Relaxed structures: Cu3Au(111) on LaAlO3(10−10) (rhombohedral perovskite structure)

The metal film is strained to fit the substrate, and the learned potential PET-MAD placed it. DFT then relaxed the substrate's upper half and the film's two nearest planes, with the rest of the film rigid.

The substrate's slab alone (24 Al, 24 La and 72 O atoms), relaxed in r2SCAN+rVV10:
120
Lattice="-2.028 4.9542 0 -24.2049 -9.9083 0 0 0 29.2006" pbc="T T F"
O -21.245 -8.366 5.501
O -9.143 -3.412 5.501
O -16.99 -1.504 5.5
O -4.887 3.45 5.5
La -13.257 -5.385 6.414
La -21.306 -2.979 6.414
La -1.154 -0.43 6.414
La -9.204 1.975 6.414
O -20.53 -5.211 6.62
O -14.267 -3.25 6.619
O -8.427 -0.256 6.62
O -2.165 1.704 6.619
Al -16.201 -6.616 6.667
Al -24.27 -4.164 6.666
Al -4.099 -1.662 6.667
Al -12.167 0.79 6.666
O -24.778 -5.816 6.94
O -17.72 -5.791 6.94
O -12.676 -0.862 6.94
O -5.618 -0.837 6.94
O -23.637 -8.256 7.311
O -18.623 -3.253 7.312
O -11.534 -3.302 7.311
O -6.52 1.701 7.312
Al -19.168 -4.97 7.87
Al -13.128 -2.465 7.869
Al -7.066 -0.016 7.87
Al -1.026 2.49 7.869
La -22.152 -6.216 8.011
La -16.13 -3.669 8.011
La -10.05 -1.262 8.011
La -4.028 1.285 8.011
O -15.211 -5.984 8.05
O -23.121 -3.922 8.05
O -3.108 -1.03 8.05
O -11.018 1.033 8.05
O -19.656 -6.692 8.636
O -7.554 -1.738 8.636
O -14.684 -1.581 8.636
O -2.582 3.373 8.636
O -20.601 -4.134 8.993
O -13.562 -4.066 8.992
O -8.498 0.82 8.993
O -1.46 0.888 8.992
O -24.276 -6.815 9.473
O -18.064 -4.731 9.473
O -12.173 -1.861 9.473
O -5.961 0.223 9.473
La -23.248 -9.512 9.594
Al -14.108 -5.771 9.596
La -11.146 -4.558 9.594
Al -22.185 -3.3 9.596
La -19.222 -2.089 9.595
Al -2.006 -0.817 9.596
Al -10.082 1.654 9.596
La -7.12 2.866 9.595
O -21.715 -7.362 10.194
O -16.621 -2.546 10.194
O -9.612 -2.408 10.194
O -4.518 2.408 10.194
O -15.58 -4.996 10.494
O -22.691 -4.886 10.494
O -3.478 -0.042 10.494
O -10.588 0.069 10.494
Al -23.206 -6.616 11.062
La -20.122 -5.34 11.054
Al -17.161 -4.123 11.063
La -14.068 -2.871 11.053
Al -11.103 -1.662 11.062
La -8.02 -0.386 11.054
Al -5.059 0.831 11.063
La -1.965 2.083 11.053
O -19.253 -7.641 11.174
O -7.15 -2.687 11.174
O -15.061 -0.621 11.174
O -2.959 4.333 11.174
O -23.755 -8.322 11.652
O -11.653 -3.367 11.652
O -18.749 -3.293 11.652
O -6.646 1.661 11.652
O -24.654 -5.847 12.02
O -17.654 -5.688 12.02
O -12.552 -0.893 12.02
O -5.552 -0.734 12.02
O -22.101 -6.42 12.611
O -16.236 -3.489 12.611
O -9.999 -1.465 12.611
O -4.133 1.465 12.611
La -15.165 -6.162 12.652
La -23.212 -3.763 12.652
La -3.062 -1.208 12.652
La -11.11 1.191 12.652
Al -18.148 -7.412 12.781
Al -26.215 -4.964 12.78
Al -6.045 -2.458 12.781
Al -14.113 -0.01 12.78
O -20.727 -4.175 13.333
O -13.681 -4.126 13.333
O -8.625 0.779 13.333
O -1.579 0.828 13.333
O -19.591 -6.586 13.719
O -14.564 -1.611 13.719
O -7.489 -1.632 13.719
O -2.461 3.343 13.719
O -23.058 -9.129 14.036
Al -21.114 -5.766 13.984
O -10.955 -4.175 14.036
Al -15.073 -3.263 13.984
O -18.817 -2.229 14.036
Al -9.012 -0.812 13.984
Al -2.971 1.691 13.984
O -6.715 2.725 14.036
La -24.059 -6.998 14.245
La -18.037 -4.449 14.245
La -11.957 -2.044 14.245
La -5.935 0.505 14.245
O -22.36 -5.9 15.145
O -16.055 -4.043 15.144
O -10.257 -0.946 15.145
O -3.952 0.912 15.144

The strained film alone (24 Au and 72 Cu atoms), relaxed in r2SCAN+rVV10:
96
Lattice="-2.028 4.9542 0 -24.2049 -9.9083 0 0 0 29.2006" pbc="T T F"
Au -21.495 -7.067 17.281
Au -13.427 -3.764 17.281
Au -18.475 -2.938 17.281
Au -5.359 -0.461 17.281
Au -10.407 0.365 17.281
Au -2.338 3.667 17.281
Cu -23.047 -9.097 17.369
Cu -18.977 -7.533 17.369
Cu -24.025 -6.707 17.369
Cu -14.979 -5.794 17.369
Cu -17.447 -5.41 17.373
Cu -20.027 -4.968 17.369
Cu -22.495 -4.584 17.373
Cu -10.909 -4.23 17.369
Cu -15.957 -3.405 17.369
Cu -6.91 -2.491 17.369
Cu -9.379 -2.107 17.373
Cu -11.959 -1.666 17.369
Cu -14.427 -1.281 17.373
Cu -2.841 -0.928 17.369
Cu -7.889 -0.102 17.369
Cu -1.31 1.196 17.373
Cu -3.89 1.637 17.369
Cu -6.359 2.022 17.373
Cu -20.379 -8.05 19.494
Cu -22.89 -7.637 19.494
Cu -16.341 -6.408 19.494
Au -18.866 -5.99 19.503
Cu -21.389 -5.583 19.494
Au -23.914 -5.164 19.503
Cu -12.311 -4.747 19.494
Cu -14.821 -4.334 19.494
Cu -17.359 -3.921 19.494
Cu -19.869 -3.509 19.494
Cu -8.272 -3.106 19.494
Au -10.798 -2.687 19.503
Cu -13.32 -2.28 19.494
Au -15.846 -1.862 19.503
Cu -4.242 -1.444 19.494
Cu -6.753 -1.032 19.494
Cu -9.29 -0.618 19.494
Cu -11.801 -0.206 19.494
Cu -0.204 0.197 19.494
Au -2.729 0.615 19.503
Cu -5.252 1.023 19.494
Au -7.778 1.441 19.503
Cu -1.222 2.684 19.494
Cu -3.733 3.097 19.494
Cu -21.762 -8.621 21.643
Au -24.286 -8.208 21.643
Cu -17.728 -6.969 21.643
Cu -20.252 -6.556 21.643
Cu -22.776 -6.144 21.643
Cu -25.3 -5.731 21.643
Cu -13.694 -5.318 21.643
Au -16.218 -4.905 21.643
Cu -18.742 -4.492 21.643
Au -21.266 -4.079 21.643
Cu -9.66 -3.667 21.643
Cu -12.184 -3.254 21.643
Cu -14.708 -2.841 21.643
Cu -17.232 -2.428 21.643
Cu -5.625 -2.015 21.643
Au -8.149 -1.602 21.643
Cu -10.674 -1.19 21.643
Au -13.198 -0.777 21.643
Cu -1.591 -0.364 21.643
Cu -4.115 0.049 21.643
Cu -6.639 0.462 21.643
Cu -9.163 0.875 21.643
Cu -2.605 2.113 21.643
Au -5.129 2.526 21.643
Cu -23.107 -9.171 23.788
Cu -19.073 -7.52 23.788
Au -21.597 -7.107 23.788
Cu -24.121 -6.694 23.788
Cu -15.038 -5.868 23.788
Cu -17.562 -5.456 23.788
Cu -20.087 -5.043 23.788
Cu -22.611 -4.63 23.788
Cu -11.004 -4.217 23.788
Au -13.528 -3.804 23.788
Cu -16.052 -3.391 23.788
Au -18.576 -2.978 23.788
Cu -6.97 -2.566 23.788
Cu -9.494 -2.153 23.788
Cu -12.018 -1.74 23.788
Cu -14.542 -1.327 23.788
Cu -2.936 -0.914 23.788
Au -5.46 -0.501 23.788
Cu -7.984 -0.089 23.788
Au -10.508 0.324 23.788
Cu -1.426 1.15 23.788
Cu -3.95 1.563 23.788
Cu -6.474 1.976 23.788
Au -2.44 3.627 23.788
